Relaxed point defects in InZr4N3 (P63/mmc)

Each is one defect in a periodic cell, named by the atoms that it adds and removes. Nearby atoms may have rearranged, and its site needn't be the most stable one. Unless it was free, the lattice is the bulk crystal's, which may come from another functional.

One interstitial P atom (In14N42PZr56), relaxed in PBEsol with the lattice free:
113
Lattice="6.4952 5.625 0 1.6238 -8.4375 0 0 0 -25.4111" pbc="T T T"
N 3.248 -5.632 -25.383
N 1.621 -2.811 -25.383
N 4.877 -2.812 -25.383
N 0.001 -0.001 -25.391
N 3.246 0 -25.385
N 6.497 -0.004 -25.385
N 4.875 2.813 -25.385
Zr 1.627 -6.565 -24.052
Zr 6.497 -3.749 -24.052
Zr 1.623 -0.94 -24.052
Zr 3.249 -3.751 -24.043
Zr 4.872 -0.938 -24.042
Zr 3.249 1.874 -24.042
Zr 6.496 1.873 -24.042
N 1.624 -4.691 -22.767
N 4.875 -4.688 -22.767
N 3.247 -1.874 -22.767
N 6.498 -1.877 -22.769
N 1.624 0.935 -22.769
N 4.872 0.936 -22.767
N 6.496 3.751 -22.769
Zr 3.248 -5.626 -21.536
Zr 1.626 -2.813 -21.536
Zr 4.873 -2.815 -21.536
Zr 0.001 -0.001 -21.537
Zr 3.249 -0.002 -21.538
Zr 6.496 -0.001 -21.538
Zr 4.872 2.811 -21.538
In 1.626 -6.565 -19.067
In 3.249 -3.751 -19.067
In 6.497 -3.75 -19.067
In 1.623 -0.939 -19.067
In 4.872 -0.941 -19.067
In 3.247 1.875 -19.067
In 6.498 1.875 -19.067
Zr 3.248 -5.626 -16.598
Zr 1.626 -2.813 -16.598
Zr 4.873 -2.815 -16.598
Zr 0.001 -0.001 -16.598
Zr 3.249 -0.002 -16.596
Zr 6.496 -0.001 -16.596
Zr 4.872 2.811 -16.596
N 1.624 -4.691 -15.368
N 4.875 -4.688 -15.368
N 3.247 -1.874 -15.368
N 6.498 -1.877 -15.365
N 1.624 0.935 -15.365
N 4.872 0.936 -15.368
N 6.496 3.751 -15.365
Zr 1.627 -6.565 -14.083
Zr 3.249 -3.751 -14.091
Zr 6.497 -3.749 -14.083
Zr 1.623 -0.94 -14.083
Zr 4.872 -0.938 -14.093
Zr 3.249 1.874 -14.093
Zr 6.496 1.873 -14.093
N 3.248 -5.632 -12.751
N 1.621 -2.811 -12.751
N 4.877 -2.812 -12.751
N 0.001 -0.001 -12.743
N 3.246 0 -12.75
N 6.497 -0.004 -12.75
N 4.875 2.813 -12.75
Zr 1.625 -4.677 -11.418
Zr 4.862 -4.695 -11.418
Zr 3.259 -1.882 -11.418
Zr 6.495 -1.873 -11.398
Zr 1.629 0.935 -11.398
Zr 4.872 0.936 -11.419
Zr 6.493 3.746 -11.398
N 3.249 -3.751 -10.154
N 1.626 -6.569 -10.137
N 6.5 -3.747 -10.137
N 1.62 -0.938 -10.137
N 4.88 -0.934 -10.146
N 3.249 1.865 -10.146
N 6.489 1.878 -10.146
Zr 3.255 -5.611 -8.913
Zr 1.635 -2.827 -8.913
Zr 4.856 -2.816 -8.913
Zr 3.268 -0.016 -8.901
Zr 6.499 0.022 -8.901
Zr 4.85 2.802 -8.901
Zr 0.001 -0.001 -8.823
In 1.74 -4.87 -6.362
In 4.972 -4.499 -6.362
In 3.034 -1.886 -6.362
In 5.984 -1.62 -6.362
P 0.001 -0.001 -6.362
In 4.872 0.936 -6.362
In 2.103 1.252 -6.362
In 6.531 3.177 -6.362
Zr 0.001 -0.001 -3.901
Zr 3.255 -5.611 -3.811
Zr 1.635 -2.827 -3.811
Zr 4.856 -2.816 -3.811
Zr 3.268 -0.016 -3.823
Zr 6.499 0.022 -3.823
Zr 4.85 2.802 -3.823
N 1.626 -6.569 -2.587
N 3.249 -3.751 -2.569
N 6.5 -3.747 -2.587
N 1.62 -0.938 -2.587
N 4.88 -0.934 -2.577
N 3.249 1.865 -2.577
N 6.489 1.878 -2.577
Zr 1.625 -4.677 -1.306
Zr 4.862 -4.695 -1.306
Zr 3.259 -1.882 -1.306
Zr 6.495 -1.873 -1.325
Zr 1.629 0.935 -1.325
Zr 4.872 0.936 -1.305
Zr 6.493 3.746 -1.325
